Relaxed crystal structures

KAlF4 (P21/m), relaxed in r2SCAN:
{"group": "P2_1/m", "cell": {"a": 6.411, "b": 7.239, "c": 7.344, "beta": 106.63}, "sites": [["K", "2e", 0.4458, 0.25, 0.3619], ["K", "2e", 0.4629, 0.25, 0.8643], ["Al", "2a", 0, 0, 0], ["Al", "2c", 0, 0, 0.5], ["F", "2e", 0.9471, 0.25, 0.9624], ["F", "2e", 0.9549, 0.25, 0.5138], ["F", "4f", 0.0052, 0.0266, 0.2513], ["F", "4f", 0.2841, 0.0333, 0.5768], ["F", "4f", 0.2822, 0.039, 0.064]]}

Na3AlF6 (P21/c), relaxed in r2SCAN:
{"group": "P2_1/c", "cell": {"a": 5.354, "b": 5.586, "c": 9.36, "beta": 124.57}, "sites": [["Na", "2a", 0, 0, 0], ["Na", "4e", 0.2287, 0.0583, 0.7465], ["Al", "2d", 0.5, 0, 0.5], ["F", "4e", 0.1767, 0.1748, 0.4513], ["F", "4e", 0.2687, 0.7307, 0.4333], ["F", "4e", 0.3896, 0.0479, 0.2799]]}
